Relaxed point defects in Bi2ZrO5 (Pnma)

Each is one defect in a periodic cell, named by the atoms that it adds and removes. Nearby atoms may have rearranged, and its site needn't be the most stable one. Unless it was free, the lattice is the bulk crystal's, which may come from another functional.

Bi in place of one O atom (Bi33O79Zr16, charge +1), relaxed in r2SCAN:
128
Lattice="0 0 -12.5603 9.943 6.8454 -6.2801 9.943 -6.8454 -6.2801" pbc="T T T"
Bi 16.655 -0.158 -21.853
O 14.832 1.791 -21.439
O 18.976 -0.232 -20.944
O 14.287 -3.153 -19.933
O 16.958 1.718 -19.853
O 14.115 -0.143 -19.838
O 14.11 3.708 -19.787
O 16.824 -1.583 -19.741
Zr 14.902 1.761 -19.199
Bi 11.456 -3.397 -18.9
Bi 18.179 0.057 -18.858
Bi 11.712 -0.029 -18.748
Bi 11.722 3.364 -18.708
Zr 14.948 -1.663 -18.486
O 10.01 -1.69 -18.34
O 9.95 4.848 -18.249
O 12.885 -1.689 -17.898
O 13.121 1.689 -17.932
O 15.741 0.235 -17.842
O 7.911 -1.803 -16.778
O 10.724 -3.677 -16.744
O 10.848 0.145 -16.656
O 7.851 5.179 -16.74
O 8.152 1.635 -16.63
O 10.89 3.107 -16.624
O 8.02 -5.243 -16.536
O 14.963 -1.808 -16.273
Zr 9.963 -1.773 -16.116
Zr 9.94 5.04 -16.051
Bi 6.75 3.307 -15.938
Bi 6.671 -3.583 -15.798
Bi 6.756 -0.144 -15.817
Bi 16.652 0.104 -15.757
Bi 13.212 -0.055 -15.634
Bi 13.101 3.3 -15.625
Bi 13.197 -3.41 -15.487
Zr 9.901 -5.196 -15.331
Zr 9.916 1.637 -15.319
O 5.031 1.674 -15.315
O 14.825 1.669 -15.162
O 11.816 -1.78 -14.855
O 9.144 -0.281 -14.761
O 19.044 -0.152 -14.765
O 9.038 3.572 -14.823
O 11.95 -5.2 -14.749
O 9.104 -3.276 -14.749
O 12.042 1.635 -14.658
O 11.615 4.884 -14.716
O 7.3 1.723 -13.765
O 16.915 1.696 -13.593
O 14.077 -3.267 -13.521
O 14.035 -0.243 -13.514
O 14.014 3.608 -13.48
O 6.831 -1.682 -13.429
O 16.715 -1.64 -13.419
O 4.069 0.139 -13.336
Zr 5.365 1.897 -13.235
O 9.893 -5.159 -13.057
O 9.951 1.709 -13.127
Zr 14.827 1.705 -12.96
Bi 8.19 -3.369 -12.685
Bi 1.149 -0.163 -12.657
Bi 8.345 3.512 -12.696
Bi 8.279 -0.028 -12.645
Bi 11.672 0.024 -12.482
Bi 17.857 0.045 -12.468
Bi 11.607 -3.438 -12.416
Bi 11.715 3.463 -12.443
Zr 14.904 -1.724 -12.176
O 10.026 -1.734 -12.056
Zr 4.96 -1.63 -12.145
O 10.028 5.185 -12.011
O 6.078 3.319 -11.76
O 6.053 0.292 -11.735
O 13.074 1.658 -11.677
O 5.81 -3.546 -11.578
O 15.764 0.186 -11.595
O 2.896 -1.791 -11.537
O 12.848 -1.764 -11.509
Bi 3.291 1.336 -11.48
O 7.909 -1.709 -10.489
O 7.899 5.161 -10.463
O 10.75 -3.595 -10.378
O 0.569 0.094 -10.442
O 10.783 0.237 -10.423
O 8.162 1.794 -10.336
O 10.799 3.279 -10.341
O 8.03 -5.073 -10.237
O 14.978 -1.75 -9.972
O 5.091 -1.545 -10.011
Zr 9.959 -1.67 -9.816
Zr 9.972 5.192 -9.793
Bi 6.728 0.146 -9.581
Bi 6.754 3.515 -9.597
Bi 6.679 -3.301 -9.524
Bi 13.222 0.206 -9.371
Bi 13.222 -3.185 -9.348
Bi 13.188 3.626 -9.277
Bi 3.282 -0.282 -9.076
Zr 9.94 1.752 -9.064
Zr 9.867 -5.08 -9.034
O 4.843 1.525 -8.808
O 11.818 -1.637 -8.587
O 9.06 -3.167 -8.455
O 9.104 -0.178 -8.5
O 9.051 3.678 -8.489
O 11.771 5.227 -8.518
O 11.947 -5.065 -8.393
O 12.002 1.736 -8.387
O 7.01 1.653 -7.357
O 6.78 -1.733 -7.141
O 4.148 -0.253 -7.038
O 9.811 1.754 -6.858
O 9.852 -5.054 -6.826
Zr 4.991 1.654 -6.634
Bi 8.24 3.434 -6.456
Bi 8.108 -3.358 -6.371
Bi 8.237 0.041 -6.413
Bi 1.706 0.041 -6.148
Zr 4.996 -1.733 -5.812
O 5.814 3.202 -5.373
O 5.821 -3.677 -5.318
O 5.904 0.162 -5.286
O 3.122 1.676 -5.346
O 2.909 -1.72 -5.156
O 0.878 0.26 -4.102
O 5.059 -1.741 -3.633
Bi 3.189 0.245 -3.059

Bi in place of one O atom (Bi33O79Zr16, charge +3), loosely relaxed in r2SCAN:
128
Lattice="0 0 -12.5603 9.943 6.8454 -6.2801 9.943 -6.8454 -6.2801" pbc="T T T"
Bi 16.558 0.007 -22.071
O 14.868 1.646 -21.478
O 19.169 -0.151 -20.924
O 16.993 1.758 -19.878
O 14.169 3.635 -19.893
O 14.051 -3.119 -19.821
O 14.08 -0.148 -19.75
O 16.798 -1.624 -19.659
Zr 14.922 1.754 -19.24
Bi 11.864 -3.25 -18.937
Bi 18.101 0.067 -18.838
Bi 11.651 0.083 -18.699
Bi 11.663 3.428 -18.64
Zr 14.956 -1.642 -18.426
O 9.981 -1.597 -18.322
O 13.061 1.844 -17.951
O 10.204 5.583 -17.952
O 12.86 -1.641 -17.788
O 15.795 0.255 -17.849
Bi 10.878 -5.969 -17.449
O 7.84 -1.679 -16.739
O 10.711 3.232 -16.657
O 7.873 5.155 -16.72
O 10.629 -3.592 -16.609
O 10.782 0.237 -16.637
O 8.054 1.689 -16.569
O 8.012 -5.057 -16.456
O 14.98 -1.7 -16.244
Zr 9.914 -1.667 -16.058
Zr 9.818 5.049 -15.929
Bi 6.625 -3.378 -15.754
Bi 6.606 0.022 -15.798
Bi 16.588 0.006 -15.775
Bi 6.671 3.385 -15.796
Bi 13.123 -3.554 -15.641
Bi 13.265 3.275 -15.59
Bi 13.134 -0.143 -15.546
Zr 9.899 1.686 -15.308
O 14.836 1.722 -15.165
O 4.937 1.833 -15.198
Zr 9.69 -4.915 -15.068
O 11.738 5.325 -14.903
O 11.836 -5.215 -14.827
O 11.694 -1.657 -14.785
O 19.075 -0.276 -14.703
O 9.054 -0.157 -14.717
O 9.049 3.589 -14.714
O 8.973 -3.047 -14.628
O 11.991 1.718 -14.65
O 7.047 1.717 -13.568
O 16.952 1.685 -13.563
O 14.051 -3.293 -13.469
O 16.703 -1.819 -13.474
O 14.074 -0.263 -13.524
O 4.34 -0.122 -13.451
O 14.049 3.581 -13.507
O 6.839 -1.639 -13.358
Bi 2.208 -0.325 -13.409
O 9.915 1.739 -13.071
O 9.832 -5.007 -12.956
Zr 14.869 1.661 -12.903
Zr 5.007 1.799 -12.885
Bi 18.035 -0.182 -12.701
Bi 8.201 0.075 -12.639
Bi 8.168 3.501 -12.603
Bi 8.148 -3.317 -12.523
Bi 11.635 -0.203 -12.452
Bi 11.593 -3.583 -12.375
Bi 11.595 3.142 -12.45
Zr 14.893 -1.788 -12.175
Zr 5.087 -1.702 -12.129
O 9.992 5.162 -12.095
O 10.043 -1.822 -11.969
O 3.011 -1.719 -11.707
O 13.037 1.611 -11.7
O 5.844 -3.617 -11.559
O 15.751 0.154 -11.595
O 5.951 3.308 -11.648
O 12.852 -1.755 -11.485
O 5.877 0.23 -11.496
O 3.368 2.135 -11.548
O 10.671 3.137 -10.459
O 7.88 5.152 -10.462
O 7.911 -1.747 -10.403
O 10.775 -3.701 -10.325
O 10.803 0.122 -10.339
O 8.106 1.672 -10.26
O 8.088 -5.16 -10.201
O 5.038 -1.733 -9.905
O 14.969 -1.745 -9.938
Zr 9.954 5.1 -9.848
Zr 9.988 -1.769 -9.739
Bi 6.855 0.015 -9.468
Bi 6.7 3.451 -9.488
Bi 6.767 -3.455 -9.397
Bi 3.552 -0.105 -9.45
Bi 13.263 -3.42 -9.349
Bi 13.15 -0.012 -9.277
Bi 13.238 3.396 -9.349
Zr 9.933 -5.192 -8.986
Zr 9.932 1.692 -9.023
O 4.852 1.734 -8.93
O 11.723 4.838 -8.653
O 11.785 -1.75 -8.455
O 9.045 3.582 -8.472
O 9.1 -3.291 -8.374
O 9.081 -0.248 -8.44
O 11.996 1.718 -8.374
O 11.978 -5.001 -8.274
O 4.167 -0.245 -7.375
O 7 1.746 -7.338
O 6.838 -1.79 -7.115
O 9.84 1.652 -6.797
O 9.78 -5.214 -6.65
Bi 1.585 -0.286 -6.701
Zr 4.956 1.696 -6.699
Bi 8.179 3.263 -6.38
Bi 8.216 -3.528 -6.268
Bi 8.27 -0.151 -6.332
Zr 5.017 -1.781 -5.962
O 3.169 1.611 -5.403
O 5.795 -3.677 -5.294
O 2.908 -1.526 -5.35
O 5.7 0.196 -5.313
O 5.867 3.185 -5.314
O 0.909 0.164 -3.997
O 4.96 -1.713 -3.75
Bi 3.198 0.097 -3.803

Bi in place of one O atom (Bi33O79Zr16, charge +5), loosely relaxed in r2SCAN:
128
Lattice="0 0 -12.5603 9.943 6.8454 -6.2801 9.943 -6.8454 -6.2801" pbc="T T T"
Bi 16.669 -0.116 -22.006
O 14.868 1.732 -21.484
O 19.339 -0.136 -21.063
O 13.995 -3.152 -19.825
O 14.075 -0.103 -19.753
O 16.991 1.774 -19.842
O 14.088 3.665 -19.848
O 16.724 -1.614 -19.687
Zr 14.922 1.789 -19.254
Bi 11.725 -3.004 -19.106
Bi 11.71 0.221 -18.74
Bi 11.691 3.515 -18.596
Zr 14.928 -1.64 -18.463
Bi 18.006 0.304 -18.544
O 10.007 -1.602 -18.358
O 13.046 1.88 -17.964
O 12.848 -1.648 -17.832
O 15.794 0.25 -17.81
O 10.215 5.702 -17.824
Bi 10.946 -5.662 -17.405
O 7.898 -1.699 -16.737
O 7.879 5.11 -16.7
O 10.595 -3.599 -16.619
O 10.801 0.235 -16.626
O 10.774 3.207 -16.632
O 8.161 -5.18 -16.456
O 8.094 1.605 -16.537
O 14.952 -1.72 -16.228
Zr 9.959 -1.667 -16.085
Bi 6.708 3.282 -15.864
Zr 9.9 5.043 -15.897
Bi 6.678 -3.505 -15.849
Bi 13.134 -3.435 -15.554
Bi 16.502 -0.236 -15.61
Bi 13.125 -0.043 -15.576
Bi 6.89 -0.126 -15.523
Bi 13.204 3.353 -15.529
Zr 9.923 1.668 -15.276
O 14.871 1.683 -15.168
O 4.894 1.828 -15.236
Zr 9.716 -4.923 -14.912
O 11.826 5.197 -14.865
O 11.764 -1.694 -14.831
O 11.811 -5.099 -14.735
O 9.044 -0.18 -14.718
O 9.043 3.56 -14.723
O 9.019 -3.016 -14.613
O 19.205 -0.295 -14.65
O 11.993 1.689 -14.607
O 14.12 -0.273 -13.555
O 4.238 -0.203 -13.618
O 6.964 1.669 -13.593
O 17.003 1.65 -13.592
O 14.019 -3.258 -13.516
O 16.745 -1.769 -13.486
Bi 2.087 -0.269 -13.465
O 14.076 3.531 -13.483
O 6.793 -1.547 -13.409
O 9.88 1.709 -13.028
O 9.768 -4.974 -12.861
Zr 14.915 1.627 -12.898
Zr 4.922 1.732 -12.947
Bi 8.159 3.674 -12.694
Bi 8.153 -3.089 -12.577
Bi 18.145 -0.14 -12.638
Bi 11.62 -3.547 -12.381
Bi 11.634 -0.161 -12.431
Bi 8.175 0.302 -12.384
Bi 11.634 3.18 -12.371
Zr 14.926 -1.75 -12.182
Zr 5.027 -1.655 -12.144
O 10.001 4.954 -12.141
O 10.012 -1.764 -11.959
O 2.974 1.752 -11.852
O 5.797 -3.582 -11.575
O 3.013 -1.708 -11.595
O 15.784 0.127 -11.561
O 13.103 1.545 -11.624
O 5.747 3.231 -11.643
O 12.871 -1.759 -11.489
O 5.739 0.257 -11.523
O 7.865 5.134 -10.469
O 7.88 -1.748 -10.403
O 10.743 3.15 -10.362
O 8.044 -5.254 -10.309
O 10.8 -3.66 -10.342
O 10.803 0.139 -10.338
O 8.082 1.57 -10.297
O 14.974 -1.793 -9.928
O 5.016 -1.703 -9.854
Zr 9.91 5.075 -9.856
Zr 9.949 -1.766 -9.756
Bi 6.638 3.216 -9.611
Bi 6.668 -3.655 -9.51
Bi 13.297 -3.272 -9.393
Bi 3.485 -0.133 -9.369
Bi 13.218 0.166 -9.354
Bi 6.79 -0.191 -9.304
Bi 13.272 3.549 -9.328
Zr 9.963 -5.237 -9.146
Zr 9.951 1.665 -9.004
O 4.868 1.748 -8.928
O 11.786 5.095 -8.708
O 11.974 -5.323 -8.558
O 11.77 -1.733 -8.456
O 9.056 3.546 -8.481
O 9.116 -3.351 -8.447
O 9.056 -0.271 -8.42
O 11.983 1.676 -8.33
O 4.242 -0.258 -7.371
O 7.009 1.704 -7.312
O 6.833 -1.712 -7.125
O 9.837 1.632 -6.784
Zr 4.938 1.692 -6.714
O 9.92 -5.168 -6.646
Bi 8.168 3.312 -6.459
Bi 8.207 -3.479 -6.396
Bi 1.507 -0.273 -6.415
Bi 8.313 -0.08 -6.265
Zr 5.002 -1.797 -5.968
O 5.889 -3.703 -5.353
O 2.902 -1.636 -5.358
O 3.141 1.652 -5.442
O 5.854 3.191 -5.372
O 5.489 0.208 -5.204
O 0.589 0.135 -4.312
O 5.003 -1.864 -3.732
Bi 3.674 0.245 -3.749

Bi in place of one O atom (Bi33O79Zr16, charge -1), loosely relaxed in r2SCAN:
128
Lattice="0 0 -12.5603 9.943 6.8454 -6.2801 9.943 -6.8454 -6.2801" pbc="T T T"
Bi 16.627 0.007 -22.015
O 14.841 1.711 -21.451
O 19.002 -0.195 -20.953
O 14.278 -3.233 -19.946
O 14.097 -0.208 -19.827
O 16.948 1.712 -19.841
O 14.095 3.628 -19.823
O 16.813 -1.643 -19.706
Zr 14.88 1.71 -19.215
Bi 18.142 0.009 -18.893
Bi 11.436 -3.359 -18.783
Bi 11.678 0.007 -18.742
Bi 11.679 3.412 -18.737
Zr 14.933 -1.747 -18.492
O 9.973 -1.588 -18.267
O 9.978 5.011 -18.269
O 13.088 1.706 -17.961
O 12.851 -1.675 -17.869
O 15.725 0.181 -17.852
O 7.865 -1.77 -16.743
O 10.832 0.247 -16.659
O 10.837 3.178 -16.655
O 7.867 5.191 -16.742
O 10.656 -3.565 -16.635
O 8.118 1.705 -16.602
O 8.043 -5.138 -16.509
O 14.991 -1.869 -16.309
Zr 9.924 -1.666 -16.062
Zr 9.929 5.092 -16.062
Bi 6.734 -0.032 -15.834
Bi 16.606 -0.015 -15.787
Bi 6.735 3.442 -15.844
Bi 6.686 -3.446 -15.742
Bi 13.137 0.016 -15.616
Bi 13.134 3.407 -15.61
Bi 13.126 -3.313 -15.387
O 4.974 1.711 -15.394
Zr 9.885 -5.135 -15.265
Zr 9.894 1.71 -15.32
O 14.833 1.711 -15.16
O 9.046 -0.2 -14.789
O 9.043 3.621 -14.796
O 9.054 -3.228 -14.68
O 11.633 -1.483 -14.732
O 18.993 -0.206 -14.728
O 12.04 1.711 -14.68
O 11.63 4.913 -14.731
O 11.909 -5.134 -14.587
O 7.278 1.71 -13.751
O 4.338 -0.189 -13.666
O 16.946 1.712 -13.594
O 14.047 -0.218 -13.511
O 14.042 3.635 -13.503
O 14.117 -3.232 -13.358
O 6.868 -1.763 -13.423
O 16.737 -1.673 -13.423
Zr 5.298 1.715 -13.303
O 9.944 1.712 -13.144
O 9.855 -5.129 -13.019
Zr 14.854 1.709 -12.937
Bi 8.287 3.475 -12.66
Bi 8.201 -3.417 -12.619
Bi 8.284 -0.04 -12.649
Bi 18.044 -0.01 -12.622
Bi 1.49 -0.069 -12.51
Bi 11.686 -0.024 -12.482
Bi 11.688 3.434 -12.472
Bi 11.634 -3.458 -12.391
Zr 4.99 -1.669 -12.209
Zr 14.931 -1.711 -12.134
O 10.026 -1.741 -12.007
O 10.027 5.158 -12.002
O 6.075 0.203 -11.763
O 6.081 3.226 -11.777
O 13.091 1.703 -11.692
O 5.781 -3.602 -11.574
O 2.907 -1.749 -11.589
O 15.783 0.223 -11.592
O 12.845 -1.71 -11.49
Bi 3.423 1.706 -11.335
O 7.888 -1.71 -10.454
O 7.886 5.122 -10.453
O 10.748 -3.642 -10.355
O 0.701 0.149 -10.363
O 10.779 0.199 -10.376
O 10.783 3.224 -10.37
O 8.162 1.707 -10.345
O 8.012 -5.137 -10.208
O 14.976 -1.714 -9.958
O 5.044 -1.552 -10.027
Zr 9.956 -1.707 -9.789
Zr 9.957 5.128 -9.788
Bi 6.703 0.013 -9.593
Bi 6.7 3.396 -9.606
Bi 6.659 -3.426 -9.515
Bi 13.187 -3.404 -9.323
Bi 13.183 0.01 -9.338
Bi 13.184 3.422 -9.33
Bi 3.195 -0.108 -9.107
Zr 9.922 1.709 -9.06
Zr 9.892 -5.135 -8.99
O 4.826 1.694 -8.739
O 11.8 -1.691 -8.579
O 11.799 5.117 -8.572
O 9.075 -0.215 -8.475
O 9.069 3.632 -8.481
O 11.989 -5.13 -8.387
O 9.054 -3.22 -8.45
O 12 1.71 -8.393
O 7.024 1.714 -7.333
O 6.793 -1.74 -7.142
O 4.164 -0.2 -7.066
O 9.85 -5.135 -6.794
O 9.831 1.712 -6.847
Zr 4.99 1.708 -6.594
Bi 8.103 -3.402 -6.352
Bi 8.22 0.017 -6.41
Bi 8.22 3.414 -6.419
Bi 1.691 0.023 -6.113
Zr 4.988 -1.713 -5.849
O 5.844 -3.645 -5.314
O 5.903 0.183 -5.303
O 3.1 1.707 -5.346
O 5.904 3.239 -5.308
O 2.898 -1.718 -5.203
O 0.803 0.218 -4.076
O 5.029 -1.709 -3.674
Bi 3.245 -0.01 -3.044

Bi in place of one O atom (Bi33O79Zr16, charge -3), loosely relaxed in r2SCAN:
128
Lattice="0 0 -12.5603 9.943 6.8454 -6.2801 9.943 -6.8454 -6.2801" pbc="T T T"
Bi 16.434 -0.016 -22.036
O 14.881 1.594 -21.528
O 18.865 -0.265 -21.004
O 17.019 1.67 -19.994
O 14.123 -0.271 -19.861
O 14.265 3.557 -19.923
O 14.221 -3.202 -19.819
O 16.793 -1.752 -19.708
Zr 14.925 1.628 -19.27
Bi 18.267 0 -18.896
Bi 11.677 -0.129 -18.791
Bi 11.598 3.236 -18.765
Bi 11.645 -3.514 -18.601
Zr 15.004 -1.708 -18.481
O 10.062 -1.795 -18.31
O 10.114 5.009 -18.295
O 13.111 1.581 -18.02
O 15.805 0.186 -17.904
O 12.916 4.738 -17.904
O 12.883 -1.728 -17.83
O 10.027 -6.599 -16.902
O 7.831 -1.699 -16.76
O 7.849 5.021 -16.837
O 7.773 -5.082 -16.688
O 10.734 0.176 -16.732
O 10.727 3.106 -16.708
O 10.613 -3.689 -16.62
O 8.111 1.693 -16.613
O 15.097 -1.773 -16.272
Zr 9.933 -1.719 -16.051
Zr 9.891 5.108 -16.069
Bi 6.493 -3.373 -15.753
Bi 6.717 0.002 -15.753
Bi 6.732 3.423 -15.84
Bi 16.738 -0.073 -15.707
Bi 13.239 0.172 -15.687
Bi 13.143 3.625 -15.671
Bi 13.261 -3.179 -15.501
Zr 9.373 -5.124 -15.375
Zr 9.916 1.675 -15.35
O 14.883 1.673 -15.225
O 4.858 1.649 -15.108
O 11.665 5.054 -14.988
O 11.669 -1.621 -14.789
O 9.057 -0.214 -14.769
O 9.02 3.598 -14.784
O 8.917 -3.16 -14.748
O 11.98 1.63 -14.693
O 18.966 -0.198 -14.609
O 14.027 -0.157 -13.558
O 7.097 1.769 -13.614
O 14.16 3.671 -13.626
O 16.717 -1.689 -13.462
O 16.944 1.764 -13.548
O 14.023 -3.063 -13.42
O 6.809 -1.703 -13.441
O 4.139 -0.193 -13.349
O 9.712 -5.07 -13.074
O 9.873 1.695 -13.135
Zr 14.868 1.771 -12.973
Zr 5.062 1.768 -12.939
Bi 8.212 3.435 -12.681
Bi 8.232 -3.437 -12.629
Bi 8.201 -0.025 -12.604
Bi 11.666 0.022 -12.585
Bi 11.626 3.436 -12.556
Bi 18.229 0.193 -12.485
Bi 11.725 -3.369 -12.377
Zr 5.06 -1.857 -12.238
Zr 14.955 -1.649 -12.178
Bi 1.731 -0.176 -12.164
O 9.986 -1.753 -12.016
O 10.231 5.306 -11.983
O 13.004 1.729 -11.784
O 6.019 0.169 -11.659
O 5.907 -3.753 -11.645
O 15.667 0.251 -11.592
O 6.038 3.226 -11.638
O 12.848 -1.603 -11.48
O 3.486 2.073 -11.519
O 7.879 -1.723 -10.452
O 8.013 5.243 -10.495
O 10.79 0.184 -10.387
O 10.793 3.211 -10.444
O 10.794 -3.629 -10.298
O 8.12 1.607 -10.272
O 8.115 -5.176 -10.209
Bi 3.772 0.253 -10.131
O 5.055 -1.942 -10.043
O 14.978 -1.743 -9.983
Zr 9.95 -1.726 -9.8
Zr 9.966 5.152 -9.757
Bi 6.634 -3.543 -9.521
Bi 6.74 3.38 -9.53
Bi 13.094 3.384 -9.453
Bi 6.83 -0.087 -9.415
Bi 13.069 -0.069 -9.405
Bi 13.206 -3.478 -9.277
Zr 9.908 1.678 -9.045
Zr 9.886 -5.114 -8.913
O 5.059 2.104 -8.844
O 11.824 4.982 -8.566
O 11.748 -1.663 -8.517
O 9.034 -0.216 -8.477
O 9.16 3.626 -8.48
O 9.07 -3.161 -8.434
O 11.983 1.67 -8.436
Bi 1.966 1.172 -8.273
O 12 -5.046 -8.249
O 7.059 1.704 -7.302
O 6.818 -1.626 -7.152
O 4.266 -0.127 -6.991
O 9.847 1.652 -6.861
O 9.787 -5.041 -6.751
Zr 4.977 1.8 -6.636
Bi 8.194 -3.261 -6.375
Bi 8.176 3.591 -6.412
Bi 8.222 0.167 -6.241
Zr 5.082 -1.639 -5.872
Bi 2.098 -0.018 -5.686
O 5.931 3.269 -5.374
O 5.732 -3.588 -5.288
O 5.985 0.285 -5.251
O 3.057 -2.079 -5.22
O 3.335 2.046 -5.17
O 0.746 0.254 -3.85
O 5.01 -1.567 -3.627
Bi 3.232 -0.022 -2.745

Bi in place of one O atom (Bi33O79Zr16, charge +2, atomic moments summing to 0.8 μB), loosely relaxed in r2SCAN:
128
Lattice="0 0 -12.5603 9.943 6.8454 -6.2801 9.943 -6.8454 -6.2801" pbc="T T T"
Bi 16.631 -0.294 -21.704
O 14.822 1.838 -21.428
O 18.97 -0.244 -20.94
O 16.968 1.725 -19.852
O 14.143 -3.21 -19.807
O 16.765 -1.595 -19.755
O 14.139 -0.134 -19.84
O 14.101 3.741 -19.79
Zr 14.904 1.784 -19.192
Bi 11.501 -3.399 -18.898
Bi 11.689 -0.023 -18.758
Bi 18.166 0.117 -18.8
Bi 11.748 3.374 -18.722
Zr 14.924 -1.644 -18.446
O 10.03 -1.73 -18.344
O 9.953 4.963 -18.286
O 13.105 1.711 -17.959
O 12.884 -1.656 -17.857
O 15.766 0.272 -17.844
O 7.934 -1.794 -16.76
O 10.769 -3.702 -16.731
O 10.824 0.134 -16.667
O 10.88 3.131 -16.666
O 7.868 5.197 -16.711
O 8.078 -5.28 -16.567
O 8.161 1.597 -16.619
O 15.013 -1.669 -16.242
Zr 9.987 -1.795 -16.104
Zr 9.995 5.103 -16.059
Bi 6.776 3.216 -15.923
Bi 6.702 -3.666 -15.833
Bi 6.784 -0.22 -15.757
Bi 16.577 0.114 -15.724
Bi 13.102 3.247 -15.692
Bi 13.181 -0.158 -15.613
Bi 13.219 -3.539 -15.511
Zr 9.917 -5.207 -15.283
Zr 9.94 1.641 -15.339
O 4.986 1.727 -15.256
O 14.861 1.608 -15.185
O 11.809 -1.825 -14.838
O 19.191 -0.19 -14.793
O 9.058 3.585 -14.848
O 9.121 -3.273 -14.741
O 9.149 -0.268 -14.736
O 12.024 1.629 -14.661
O 11.666 4.825 -14.741
O 11.974 -5.11 -14.641
O 7.181 1.747 -13.737
O 16.916 1.702 -13.576
O 14.055 -3.285 -13.48
O 14.03 -0.262 -13.507
O 14.057 3.595 -13.502
O 6.842 -1.643 -13.419
O 16.724 -1.623 -13.355
O 4.031 0.112 -13.294
Zr 5.277 1.835 -13.111
O 9.901 1.75 -13.143
O 9.892 -5.184 -13.038
Zr 14.841 1.701 -12.978
Bi 8.189 -3.312 -12.692
Bi 8.368 3.513 -12.746
Bi 8.294 0.015 -12.639
Bi 11.7 0.028 -12.482
Bi 11.774 3.451 -12.496
Bi 11.643 -3.406 -12.438
Bi 17.797 0.136 -12.264
Zr 14.918 -1.737 -12.168
O 10.01 -1.7 -12.074
Zr 4.954 -1.606 -12.121
O 10.028 5.132 -12.127
O 5.977 0.324 -11.668
O 13.094 1.654 -11.676
O 5.904 3.29 -11.659
O 5.812 -3.523 -11.579
O 15.729 0.193 -11.566
O 12.845 -1.733 -11.495
Bi 2.799 0.994 -11.469
O 2.982 -1.902 -11.433
O 7.894 -1.671 -10.505
O 7.913 5.139 -10.506
O 10.758 -3.545 -10.382
O 10.788 0.265 -10.43
O 10.783 3.261 -10.393
O 8.039 -5.081 -10.271
O 0.795 0.153 -10.281
O 8.145 1.826 -10.326
O 14.975 -1.77 -9.917
O 5.108 -1.539 -9.942
Zr 9.966 5.139 -9.941
Zr 9.959 -1.619 -9.824
Bi 6.759 3.528 -9.595
Bi 6.677 -3.277 -9.524
Bi 6.767 0.167 -9.548
Bi 13.218 0.239 -9.378
Bi 13.235 -3.14 -9.288
Bi 13.249 3.638 -9.286
Zr 9.852 -4.995 -9.144
Zr 9.95 1.776 -9.053
Bi 3.38 -0.35 -8.999
O 4.845 1.544 -8.798
O 11.809 -1.584 -8.578
O 11.733 5.224 -8.599
O 11.922 -5.161 -8.476
O 9.025 -3.114 -8.505
O 9.098 -0.143 -8.504
O 9.069 3.699 -8.495
O 12.006 1.756 -8.389
O 7.021 1.672 -7.33
O 6.797 -1.709 -7.136
O 4.229 -0.243 -7.001
O 9.842 -5.005 -6.946
O 9.829 1.766 -6.846
Zr 5.021 1.668 -6.614
Bi 8.253 3.505 -6.461
Bi 8.153 -3.331 -6.418
Bi 8.239 0.087 -6.368
Bi 1.682 0.035 -6.207
Zr 5.039 -1.752 -5.805
O 5.823 3.197 -5.35
O 5.835 -3.699 -5.32
O 3.131 1.641 -5.295
O 2.926 -1.727 -5.193
O 5.92 0.162 -5.231
O 0.817 0.245 -4.229
O 5.09 -1.785 -3.628
Bi 3.285 0.342 -3.248
Bi 0.925 -0.301 -0.724
